Relaxed structures from a DFT study of Ni on W's site at the coherent twin boundary on (112) in W (Im-3m)

They can include metastable forms and reference structures, such as a clean host or a free molecule. Learned potentials proposed many of the starting structures, and made any amorphous part.

A guest at one site (NiW167), relaxed in r2SCAN with the slip held:
168
Lattice="0 -8.9631 0 8.2331 4.4815 0 0 0 36.4246" pbc="T T T"
W 0.912 -6.722 1.22
W 3.657 -6.722 1.222
W 0.912 -2.241 1.221
W 3.655 -2.241 1.221
W 6.403 -2.241 1.224
W 6.403 2.241 1.222
W 0.003 -4.481 2.518
W 2.747 -4.481 2.515
W 5.488 -4.481 2.517
W 0.003 0 2.518
W 2.747 0 2.515
W 5.488 -0.001 2.517
W 1.836 -6.722 3.816
W 1.834 -2.241 3.815
W 4.58 -2.241 3.813
W 7.32 -2.241 3.807
W 4.578 2.241 3.822
W 7.321 2.241 3.813
W 0.923 -4.484 5.098
W 3.669 -4.483 5.102
W 6.418 -4.478 5.102
W 0.923 0.003 5.098
W 3.669 0.002 5.102
W 6.418 -0.003 5.102
W 0.015 -6.722 6.411
W 2.73 -6.722 6.409
W 0.005 -2.241 6.4
W 2.741 -2.241 6.394
W 5.491 -2.241 6.401
W 5.499 2.241 6.409
W 1.838 -4.503 7.677
W 4.578 -4.485 7.653
W 7.344 -4.463 7.678
W 1.838 0.021 7.677
W 4.578 0.003 7.653
W 7.344 -0.018 7.678
Ni 0.832 -6.722 9.022
W 3.623 -6.722 9.022
W 0.912 -2.241 9.022
W 3.662 -2.241 9.022
W 6.361 -2.241 9.022
W 6.4 2.241 9.022
W 1.838 -4.503 10.368
W 4.578 -4.485 10.391
W 7.344 -4.463 10.367
W 1.838 0.021 10.368
W 4.578 0.003 10.391
W 7.344 -0.018 10.367
W 0.015 -6.722 11.634
W 2.73 -6.722 11.635
W 0.005 -2.241 11.645
W 5.491 -2.241 11.643
W 5.499 2.241 11.636
W 2.741 -2.241 11.651
W 0.923 -4.484 12.946
W 3.669 -4.483 12.942
W 6.418 -4.478 12.943
W 0.923 0.003 12.946
W 3.669 0.002 12.942
W 6.418 -0.003 12.943
W 1.836 -6.722 14.228
W 1.834 -2.241 14.23
W 4.58 -2.241 14.231
W 7.32 -2.241 14.238
W 4.578 2.241 14.223
W 7.321 2.241 14.232
W 0.003 -4.481 15.526
W 2.747 -4.481 15.53
W 5.488 -4.481 15.528
W 0.003 0 15.526
W 2.747 0 15.53
W 5.488 -0.001 15.528
W 0.912 -6.722 16.824
W 3.657 -6.722 16.822
W 0.912 -2.241 16.823
W 3.655 -2.241 16.824
W 6.403 -2.241 16.821
W 6.403 2.241 16.822
W 1.826 -4.482 18.118
W 4.572 -4.48 18.119
W 7.314 -4.482 18.12
W 1.826 0 18.118
W 4.572 -0.001 18.119
W 7.314 0.001 18.12
W 2.74 -6.722 19.415
W 2.739 -2.241 19.415
W 5.483 -2.241 19.415
W 8.228 -2.241 19.414
W 5.483 2.241 19.416
W 8.229 2.241 19.415
W 0.908 -4.482 20.712
W 3.652 -4.482 20.712
W 6.398 -4.482 20.711
W 0.908 0 20.712
W 3.652 0 20.712
W 6.398 0.001 20.711
W 1.821 -6.722 22.009
W 1.821 -2.241 22.009
W 4.566 -2.241 22.008
W 7.31 -2.241 22.01
W 4.565 2.241 22.009
W 7.31 2.241 22.009
W 2.734 -4.481 23.297
W 5.478 -4.481 23.297
W 8.222 -4.482 23.297
W 2.734 0 23.297
W 5.478 0 23.297
W 8.222 0 23.297
W 0.919 -6.722 24.598
W 3.663 -6.722 24.598
W 0.919 -2.241 24.598
W 3.663 -2.241 24.598
W 6.407 -2.241 24.598
W 6.407 2.241 24.598
W 1.829 -4.481 25.863
W 4.574 -4.482 25.862
W 7.318 -4.481 25.863
W 1.829 0 25.863
W 4.574 0 25.862
W 7.318 0 25.863
W 0.027 -6.722 27.235
W 2.773 -6.722 27.235
W 0.028 -2.241 27.235
W 2.773 -2.241 27.235
W 5.517 -2.241 27.235
W 5.516 2.241 27.235
W 1.829 -4.481 28.606
W 4.574 -4.482 28.607
W 7.318 -4.481 28.606
W 1.829 0 28.606
W 4.574 0 28.607
W 7.318 0 28.606
W 0.919 -6.722 29.871
W 3.663 -6.722 29.871
W 0.919 -2.241 29.871
W 3.663 -2.241 29.871
W 6.407 -2.241 29.871
W 6.407 2.241 29.871
W 2.734 -4.481 31.172
W 5.478 -4.481 31.172
W 8.222 -4.482 31.172
W 2.734 0 31.172
W 5.478 0 31.172
W 8.222 0 31.172
W 1.821 -6.722 32.46
W 1.821 -2.241 32.46
W 4.566 -2.241 32.461
W 7.31 -2.241 32.46
W 4.565 2.241 32.46
W 7.31 2.241 32.461
W 0.908 -4.482 33.758
W 3.652 -4.482 33.757
W 6.398 -4.482 33.758
W 0.908 0 33.758
W 3.652 0 33.757
W 6.398 0.001 33.758
W 2.74 -6.722 35.054
W 2.739 -2.241 35.054
W 5.483 -2.241 35.054
W 8.228 -2.241 35.055
W 5.483 2.241 35.054
W 8.229 2.241 35.054
W 7.314 -4.482 36.349
W 7.314 0.001 36.349
W 1.826 -4.482 36.351
W 4.572 -4.48 36.351
W 1.826 0 36.351
W 4.572 -0.001 36.351

A guest at one site (NiW167), relaxed in r2SCAN with the slip held:
168
Lattice="0 -8.9631 0 8.2331 4.4815 0 0 0 36.4246" pbc="T T T"
W 0.916 -6.722 1.226
W 3.66 -6.722 1.226
W 0.916 -2.242 1.226
W 3.66 -2.241 1.226
W 6.403 -2.242 1.226
W 6.403 2.242 1.226
W 0.001 -4.482 2.521
W 2.747 -4.482 2.523
W 5.494 -4.482 2.52
W 0.004 0 2.52
W 2.75 0 2.52
W 5.485 0 2.531
W 1.838 -6.725 3.82
W 1.838 -2.238 3.82
W 4.583 -2.238 3.82
W 7.325 -2.238 3.815
W 4.583 2.238 3.82
W 7.325 2.238 3.815
W 0.927 -4.482 5.103
W 3.678 -4.482 5.094
W 6.418 -4.482 5.108
W 0.923 0 5.091
W 3.642 0 5.135
W 6.423 0 5.114
W 0.023 -6.754 6.41
W 2.748 -6.729 6.412
W 0.023 -2.209 6.41
W 2.748 -2.234 6.412
W 5.494 -2.237 6.399
W 5.494 2.237 6.399
W 1.841 -4.482 7.639
Ni 1.859 0 7.577
W 4.591 -4.482 7.665
W 7.352 -4.482 7.671
W 4.572 0 7.665
W 7.336 0 7.672
W 0.893 -6.735 9.017
W 3.64 -6.739 8.99
W 0.893 -2.228 9.017
W 3.64 -2.224 8.99
W 6.395 -2.245 9.024
W 6.395 2.245 9.024
W 1.834 0 10.275
W 1.832 -4.482 10.374
W 4.563 -4.482 10.384
W 7.319 -4.482 10.393
W 4.593 0 10.386
W 7.327 0 10.389
W 0.005 -6.726 11.633
W 2.741 -6.736 11.639
W 0.005 -2.237 11.633
W 2.741 -2.227 11.639
W 5.484 -2.241 11.649
W 5.484 2.241 11.649
W 0.927 -4.482 12.941
W 3.662 -4.482 12.942
W 6.409 -4.482 12.947
W 0.921 0 12.928
W 3.659 0 12.927
W 6.416 0 12.946
W 1.835 -6.724 14.225
W 1.835 -2.239 14.225
W 4.578 -2.24 14.231
W 7.324 -2.24 14.231
W 4.578 2.24 14.231
W 7.324 2.24 14.231
W 0.004 -4.482 15.527
W 2.746 -4.482 15.525
W 5.49 -4.482 15.528
W 0.004 0 15.523
W 2.745 0 15.523
W 5.489 0 15.525
W 0.916 -6.723 16.822
W 3.659 -6.723 16.823
W 0.916 -2.241 16.822
W 3.659 -2.24 16.823
W 6.405 -2.242 16.822
W 6.405 2.242 16.822
W 1.829 -4.482 18.119
W 4.573 -4.482 18.118
W 7.318 -4.482 18.118
W 1.829 0 18.117
W 4.574 0 18.118
W 7.318 0 18.118
W 2.744 -6.723 19.414
W 2.744 -2.24 19.414
W 5.487 -2.241 19.416
W 8.232 -2.241 19.415
W 5.487 2.241 19.416
W 8.232 2.241 19.415
W 0.912 -4.482 20.711
W 3.656 -4.482 20.712
W 6.4 -4.482 20.712
W 0.912 0 20.712
W 3.656 0 20.712
W 6.401 0 20.712
W 1.824 -6.722 22.009
W 1.824 -2.241 22.009
W 4.568 -2.241 22.009
W 7.313 -2.241 22.01
W 4.568 2.241 22.009
W 7.313 2.241 22.01
W 2.735 -4.482 23.297
W 5.48 -4.482 23.297
W 8.225 -4.482 23.297
W 2.736 0 23.297
W 5.48 0 23.297
W 8.224 0 23.298
W 0.918 -6.722 24.599
W 3.663 -6.723 24.599
W 0.918 -2.241 24.599
W 3.663 -2.241 24.599
W 6.407 -2.241 24.599
W 6.407 2.241 24.599
W 1.828 -4.482 25.866
W 4.572 -4.482 25.864
W 7.316 -4.482 25.864
W 1.827 0 25.865
W 4.572 0 25.865
W 7.316 0 25.865
W 0.016 -6.723 27.237
W 2.761 -6.722 27.236
W 0.016 -2.24 27.237
W 2.761 -2.241 27.236
W 5.506 -2.241 27.237
W 5.506 2.241 27.237
W 1.821 -4.482 28.61
W 4.565 -4.482 28.608
W 7.31 -4.482 28.608
W 1.822 0 28.609
W 4.565 0 28.609
W 7.31 0 28.609
W 0.913 -6.722 29.874
W 3.657 -6.722 29.874
W 0.913 -2.241 29.874
W 3.657 -2.241 29.874
W 6.401 -2.24 29.873
W 6.401 2.24 29.873
W 2.73 -4.482 31.175
W 5.475 -4.482 31.175
W 8.219 -4.482 31.175
W 2.73 0 31.176
W 5.474 0 31.175
W 8.219 0 31.176
W 1.819 -6.722 32.464
W 1.819 -2.241 32.464
W 4.563 -2.241 32.464
W 7.309 -2.241 32.464
W 4.563 2.241 32.464
W 7.309 2.241 32.464
W 0.908 -4.482 33.762
W 3.652 -4.482 33.761
W 6.396 -4.482 33.763
W 0.908 0 33.763
W 3.652 0 33.762
W 6.396 0 33.761
W 2.74 -6.722 35.058
W 2.74 -2.241 35.058
W 5.485 -2.242 35.059
W 8.228 -2.24 35.056
W 5.485 2.242 35.059
W 8.228 2.24 35.056
W 1.827 -4.482 36.353
W 4.57 -4.482 36.355
W 7.317 -4.482 36.355
W 1.827 0 36.355
W 4.573 0 36.355
W 7.315 0 36.355

A guest at one site (NiW167), relaxed in r2SCAN with the slip held:
168
Lattice="0 -8.9631 0 8.2331 4.4815 0 0 0 36.4246" pbc="T T T"
W 0.916 -6.722 1.223
W 3.654 -6.722 1.229
W 0.915 -2.241 1.223
W 3.661 -2.241 1.221
W 6.403 -2.241 1.222
W 6.403 2.241 1.221
W 0.004 -4.484 2.518
W 2.749 -4.483 2.517
W 5.492 -4.482 2.514
W 0.004 0.003 2.518
W 2.749 0.002 2.517
W 5.492 0.001 2.514
W 1.817 -6.722 3.834
W 1.841 -2.241 3.806
W 4.585 -2.241 3.816
W 7.326 -2.241 3.815
W 4.593 2.241 3.819
W 7.325 2.241 3.808
W 0.926 -4.478 5.095
W 3.671 -4.486 5.094
W 6.436 -4.456 5.107
W 0.926 -0.004 5.095
W 3.671 0.005 5.094
W 6.436 -0.025 5.107
Ni 0.071 -6.722 6.351
W 2.746 -6.722 6.385
W 2.739 -2.241 6.395
W 5.501 -2.241 6.393
W 5.502 2.241 6.397
W 8.228 2.241 6.389
W 1.809 -4.51 7.627
W 4.587 -4.478 7.649
W 1.809 0.028 7.627
W 4.587 -0.003 7.649
W 7.329 -4.456 7.652
W 7.329 -0.026 7.652
W 0.899 -6.722 9.003
W 3.653 -6.722 9.01
W 0.897 -2.241 9.006
W 3.634 -2.241 9.008
W 6.392 -2.241 9.005
W 6.385 2.241 9.025
W 1.832 -4.49 10.37
W 4.574 -4.482 10.387
W 7.319 -4.489 10.377
W 1.832 0.008 10.37
W 4.574 0 10.387
W 7.319 0.007 10.377
W 2.739 -6.722 11.648
W 0.001 -2.241 11.644
W 2.738 -2.241 11.647
W 5.486 -2.241 11.646
W 8.226 -2.241 11.635
W 5.484 2.241 11.651
W 0.921 -4.482 12.944
W 3.666 -4.48 12.945
W 6.413 -4.481 12.946
W 0.921 0 12.944
W 3.666 -0.001 12.945
W 6.413 0 12.946
W 1.833 -6.722 14.23
W 1.835 -2.241 14.233
W 4.579 -2.241 14.233
W 7.323 -2.241 14.234
W 4.579 2.241 14.236
W 7.324 2.241 14.234
W 0.003 -4.482 15.53
W 2.747 -4.481 15.53
W 5.491 -4.481 15.53
W 0.003 0 15.53
W 2.747 -0.001 15.53
W 5.491 0 15.53
W 0.916 -6.722 16.826
W 3.66 -6.722 16.826
W 0.915 -2.241 16.826
W 3.66 -2.241 16.826
W 6.404 -2.241 16.826
W 6.405 2.241 16.827
W 1.83 -4.482 18.122
W 4.574 -4.482 18.123
W 7.318 -4.481 18.122
W 1.83 0 18.122
W 4.574 0.001 18.123
W 7.318 0 18.122
W 0 -6.722 19.418
W 2.744 -6.722 19.418
W -0.001 -2.241 19.419
W 2.744 -2.241 19.418
W 5.488 -2.241 19.419
W 5.488 2.241 19.419
W 0.912 -4.481 20.715
W 3.657 -4.482 20.715
W 6.401 -4.481 20.715
W 0.912 0 20.715
W 3.657 0 20.715
W 6.401 0 20.715
W 1.825 -6.722 22.012
W 1.825 -2.241 22.012
W 4.569 -2.241 22.011
W 7.314 -2.241 22.012
W 4.569 2.241 22.012
W 7.314 2.241 22.012
W 2.737 -4.481 23.3
W 5.481 -4.481 23.299
W 8.225 -4.482 23.3
W 2.737 0 23.3
W 5.481 0 23.299
W 8.225 0 23.3
W 0.919 -6.722 24.601
W 3.663 -6.722 24.601
W 0.919 -2.241 24.601
W 3.663 -2.241 24.601
W 6.407 -2.241 24.601
W 6.408 2.241 24.601
W 1.828 -4.481 25.867
W 4.572 -4.482 25.866
W 7.317 -4.481 25.866
W 1.828 0 25.867
W 4.572 0 25.866
W 7.317 0 25.866
W 0.016 -6.722 27.237
W 2.76 -6.722 27.237
W 0.016 -2.241 27.238
W 2.76 -2.241 27.237
W 5.505 -2.241 27.238
W 5.504 2.241 27.237
W 1.821 -4.482 28.609
W 4.565 -4.482 28.608
W 7.31 -4.482 28.61
W 1.821 0 28.609
W 4.565 0 28.608
W 7.31 0 28.61
W 0.913 -6.722 29.874
W 3.657 -6.722 29.874
W 0.913 -2.241 29.874
W 3.658 -2.241 29.874
W 6.401 -2.241 29.873
W 6.401 2.241 29.874
W 2.73 -4.482 31.174
W 5.475 -4.482 31.175
W 8.219 -4.482 31.175
W 2.73 0 31.174
W 5.475 0.001 31.175
W 8.219 0 31.175
W 1.82 -6.722 32.463
W 1.819 -2.241 32.463
W 4.564 -2.241 32.463
W 7.309 -2.241 32.464
W 4.564 2.241 32.463
W 7.308 2.241 32.463
W 0.909 -4.481 33.76
W 3.653 -4.481 33.761
W 6.397 -4.483 33.759
W 0.909 0 33.76
W 3.653 -0.001 33.761
W 6.397 0.001 33.759
W 2.742 -6.722 35.058
W 2.74 -2.241 35.056
W 5.486 -2.241 35.057
W 8.229 -2.241 35.056
W 5.485 2.241 35.057
W 8.229 2.241 35.055
W 1.829 -4.482 36.351
W 4.573 -4.48 36.351
W 7.318 -4.482 36.352
W 1.829 0 36.351
W 4.573 -0.002 36.351
W 7.318 0 36.352

A guest at one site (NiW167), relaxed in r2SCAN with the slip held:
168
Lattice="0 -8.9631 0 8.2331 4.4815 0 0 0 36.4246" pbc="T T T"
Ni 0.914 -6.722 1.207
W 3.653 -6.722 1.211
W 0.917 -2.241 1.212
W 3.661 -2.241 1.213
W 6.413 -2.241 1.211
W 6.406 2.241 1.209
W 0.006 -8.959 2.497
W 0.006 -4.486 2.497
W 2.728 -4.506 2.487
W 5.498 -4.48 2.501
W 2.728 0.025 2.487
W 5.498 -0.002 2.501
W 1.835 -6.722 3.788
W 1.837 -2.241 3.795
W 4.57 -2.241 3.785
W 7.346 -2.241 3.764
W 4.577 2.241 3.793
W 7.324 2.241 3.797
W 0.925 -4.485 5.075
W 3.67 -4.48 5.079
W 6.412 -4.48 5.079
W 0.925 0.003 5.075
W 3.67 -0.001 5.079
W 6.412 -0.002 5.079
W 2.741 -6.722 6.382
W 2.743 -2.241 6.377
W 5.495 -2.241 6.367
W 8.23 -2.241 6.378
W 5.485 2.241 6.377
W 8.232 2.241 6.375
W 1.834 -4.48 7.639
W 4.576 -4.482 7.643
W 7.322 -4.483 7.643
W 1.834 -0.001 7.639
W 4.576 0 7.643
W 7.322 0.001 7.643
W 0.901 -6.722 9.014
W 3.644 -6.722 9.006
W 0.905 -2.241 9.014
W 3.647 -2.241 9.013
W 6.391 -2.241 9.011
W 6.393 2.241 9.011
W 1.838 -4.482 10.384
W 4.583 -4.481 10.384
W 7.326 -4.481 10.385
W 1.838 0 10.384
W 4.583 0 10.384
W 7.326 -0.001 10.385
W 0 -6.722 11.65
W 2.745 -6.722 11.648
W 0 -2.241 11.648
W 2.745 -2.241 11.649
W 5.489 -2.241 11.649
W 5.489 2.241 11.648
W 0.926 -4.482 12.95
W 0.926 0 12.95
W 3.67 -4.482 12.95
W 6.415 -4.482 12.95
W 3.67 0 12.95
W 6.415 0 12.95
W 1.836 -6.722 14.238
W 1.836 -2.241 14.238
W 4.581 -2.241 14.238
W 7.325 -2.241 14.238
W 4.581 2.241 14.238
W 7.325 2.241 14.238
W 0.004 -4.482 15.535
W 2.748 -4.482 15.535
W 5.492 -4.482 15.535
W 0.004 0 15.535
W 2.748 0 15.535
W 5.492 0 15.535
W 0.916 -6.722 16.831
W 3.66 -6.722 16.831
W 0.916 -2.241 16.831
W 3.66 -2.241 16.831
W 6.404 -2.241 16.831
W 6.404 2.241 16.831
W 1.829 -4.482 18.127
W 4.573 -4.482 18.127
W 7.318 -4.482 18.127
W 1.829 0 18.127
W 4.573 0 18.127
W 7.318 0 18.127
W 2.742 -6.722 19.423
W 2.742 -2.241 19.423
W 5.487 -2.241 19.423
W 8.231 -2.241 19.423
W 5.487 2.241 19.423
W 8.231 2.241 19.423
W 0.91 -4.481 20.72
W 3.655 -4.481 20.719
W 6.399 -4.482 20.719
W 0.91 0 20.72
W 3.655 0 20.719
W 6.399 0 20.719
W 1.822 -6.722 22.017
W 1.822 -2.241 22.017
W 4.566 -2.241 22.017
W 7.311 -2.241 22.017
W 4.566 2.241 22.016
W 7.311 2.241 22.016
W 2.733 -4.482 23.304
W 5.477 -4.482 23.304
W 8.222 -4.481 23.304
W 2.733 0 23.304
W 5.477 0 23.304
W 8.222 0 23.304
W 0.915 -6.722 24.606
W 3.659 -6.722 24.605
W 0.915 -2.241 24.605
W 3.66 -2.241 24.606
W 6.404 -2.241 24.605
W 6.404 2.241 24.605
W 1.823 -4.482 25.871
W 4.568 -4.482 25.87
W 7.312 -4.481 25.87
W 1.823 0.001 25.871
W 4.568 0 25.87
W 7.312 0 25.87
W 0.013 -6.722 27.245
W 2.758 -6.722 27.242
W 0.012 -2.241 27.241
W 2.757 -2.241 27.243
W 5.501 -2.241 27.243
W 5.5 2.241 27.241
W 1.823 -4.481 28.615
W 4.568 -4.481 28.614
W 7.313 -4.483 28.611
W 1.823 -0.001 28.615
W 4.568 -0.001 28.614
W 7.313 0.001 28.611
W 0.916 -6.722 29.878
W 3.661 -6.722 29.879
W 0.916 -2.241 29.879
W 3.658 -2.241 29.879
W 6.405 -2.241 29.88
W 6.405 2.241 29.88
W 2.735 -4.482 31.179
W 5.478 -4.48 31.178
W 8.224 -4.482 31.18
W 2.735 0 31.179
W 5.478 -0.002 31.178
W 8.224 0 31.18
W 1.824 -6.722 32.466
W 1.823 -2.241 32.468
W 4.569 -2.241 32.467
W 7.312 -2.241 32.464
W 4.561 2.241 32.475
W 7.311 2.241 32.466
W 0.912 -4.484 33.764
W 3.657 -4.484 33.763
W 6.4 -4.483 33.761
W 0.912 0.003 33.764
W 3.657 0.002 33.763
W 6.4 0.001 33.761
W 0.001 -6.722 35.059
W 2.721 -6.722 35.085
W 2.744 -2.241 35.051
W 5.49 -2.241 35.057
W 5.499 2.241 35.064
W 8.232 2.241 35.054
W 1.829 -4.485 36.35
W 4.569 -4.484 36.346
W 1.829 0.004 36.35
W 4.569 0.002 36.346
W 7.341 -4.456 36.359
W 7.341 -0.026 36.359

A guest at one site (NiW167), relaxed in r2SCAN with the slip held:
168
Lattice="0 -8.9631 0 8.2331 4.4815 0 0 0 36.4246" pbc="T T T"
W 0.917 -6.725 1.202
W 3.638 -6.748 1.192
W 0.917 -2.238 1.202
W 3.638 -2.216 1.192
W 6.41 -2.243 1.206
W 6.41 2.243 1.206
W 0.002 -4.482 2.501
W 2.748 -4.482 2.498
W 5.482 -4.482 2.488
W 0.025 0 2.467
W 2.743 0 2.493
W 5.49 0 2.494
W 1.836 -6.725 3.789
W 1.836 -2.238 3.789
W 4.58 -2.241 3.792
W 7.324 -2.242 3.791
W 4.58 2.241 3.792
W 7.324 2.242 3.791
W 0.926 -4.482 5.075
W 3.671 -4.482 5.078
W 6.42 -4.482 5.069
W 0.923 0 5.077
W 3.671 0 5.079
W 6.412 0 5.077
W 2.742 -6.723 6.376
W 2.742 -2.24 6.376
W 5.488 -2.239 6.379
W 8.231 -2.24 6.377
W 5.488 2.239 6.379
W 8.231 2.24 6.377
W 1.837 -4.482 7.643
W 4.578 -4.482 7.641
W 7.322 -4.482 7.641
W 1.833 0 7.64
W 4.578 0 7.641
W 7.328 0 7.641
W 0.904 -6.723 9.013
W 3.648 -6.722 9.015
W 0.904 -2.24 9.013
W 3.648 -2.241 9.015
W 6.391 -2.24 9.012
W 6.391 2.24 9.012
W 1.837 -4.482 10.385
W 4.583 -4.482 10.385
W 7.327 -4.482 10.384
W 1.838 0 10.384
W 4.582 0 10.385
W 7.326 0 10.384
W 0.001 -6.723 11.649
W 2.745 -6.722 11.65
W 0.001 -2.241 11.649
W 2.745 -2.241 11.65
W 5.489 -2.241 11.65
W 5.489 2.241 11.65
W 0.927 -4.482 12.951
W 3.671 -4.482 12.951
W 6.416 -4.482 12.951
W 0.927 0 12.951
W 3.671 0 12.951
W 6.415 0 12.952
W 1.837 -6.722 14.239
W 1.837 -2.241 14.239
W 4.581 -2.241 14.239
W 7.326 -2.241 14.239
W 4.581 2.241 14.239
W 7.326 2.241 14.239
W 0.005 -4.482 15.536
W 2.749 -4.482 15.536
W 5.493 -4.482 15.536
W 0.005 0 15.536
W 2.749 0 15.536
W 5.493 0 15.536
W 0.916 -6.722 16.832
W 3.661 -6.722 16.832
W 0.916 -2.241 16.832
W 3.661 -2.241 16.832
W 6.405 -2.241 16.832
W 6.405 2.241 16.832
W 1.83 -4.482 18.128
W 4.574 -4.482 18.128
W 7.318 -4.482 18.129
W 1.83 0 18.128
W 4.574 0 18.128
W 7.318 0 18.129
W 2.743 -6.722 19.425
W 2.743 -2.241 19.425
W 5.487 -2.241 19.425
W 8.231 -2.241 19.425
W 5.487 2.241 19.425
W 8.231 2.241 19.425
W 0.91 -4.482 20.721
W 3.655 -4.482 20.721
W 6.399 -4.482 20.721
W 0.911 0 20.721
W 3.655 0 20.721
W 6.399 0 20.721
W 1.822 -6.722 22.018
W 1.822 -2.241 22.018
W 4.566 -2.241 22.018
W 7.311 -2.241 22.018
W 4.566 2.241 22.018
W 7.311 2.241 22.018
W 2.733 -4.482 23.306
W 5.477 -4.482 23.305
W 8.221 -4.482 23.306
W 2.733 0 23.306
W 5.477 0 23.306
W 8.221 0 23.306
W 0.914 -6.722 24.607
W 3.659 -6.723 24.608
W 0.914 -2.241 24.607
W 3.659 -2.241 24.608
W 6.403 -2.24 24.607
W 6.403 2.24 24.607
W 1.823 -4.482 25.872
W 4.567 -4.482 25.873
W 7.31 -4.482 25.872
W 1.821 0 25.873
W 4.566 0 25.873
W 7.309 0 25.872
W 0.011 -6.722 27.242
W 2.756 -6.723 27.244
W 0.011 -2.241 27.242
W 2.756 -2.24 27.244
W 5.501 -2.242 27.245
W 5.501 2.242 27.245
W 1.822 -4.482 28.614
W 4.565 -4.482 28.616
W 7.314 -4.482 28.616
W 1.826 0 28.617
W 4.57 0 28.616
W 7.314 0 28.616
W 0.918 -6.723 29.881
W 3.661 -6.722 29.88
W 0.918 -2.24 29.881
W 3.661 -2.241 29.88
W 6.404 -2.243 29.878
W 6.404 2.243 29.878
W 2.734 -4.482 31.182
W 5.481 -4.482 31.18
W 8.222 -4.482 31.178
W 2.736 0 31.18
W 5.472 0 31.188
W 8.221 0 31.179
W 1.823 -6.725 32.468
W 1.823 -2.238 32.468
W 4.569 -2.239 32.466
W 7.312 -2.24 32.465
W 4.569 2.239 32.466
W 7.312 2.24 32.465
W 0.911 -4.482 33.759
W 3.657 -4.482 33.756
W 6.403 -4.482 33.763
W 0.916 0 33.764
W 3.634 0 33.79
W 6.41 0 33.769
W 0.021 -6.748 35.065
W 2.743 -6.725 35.055
W 0.021 -2.216 35.065
W 2.743 -2.238 35.055
W 5.483 -2.239 35.051
W 5.483 2.239 35.051
W 1.83 -4.482 36.341
W 4.573 -4.482 36.343
W 7.326 -4.482 36.34
Ni 1.83 0 36.341
W 4.566 0 36.341
W 7.319 0 36.339
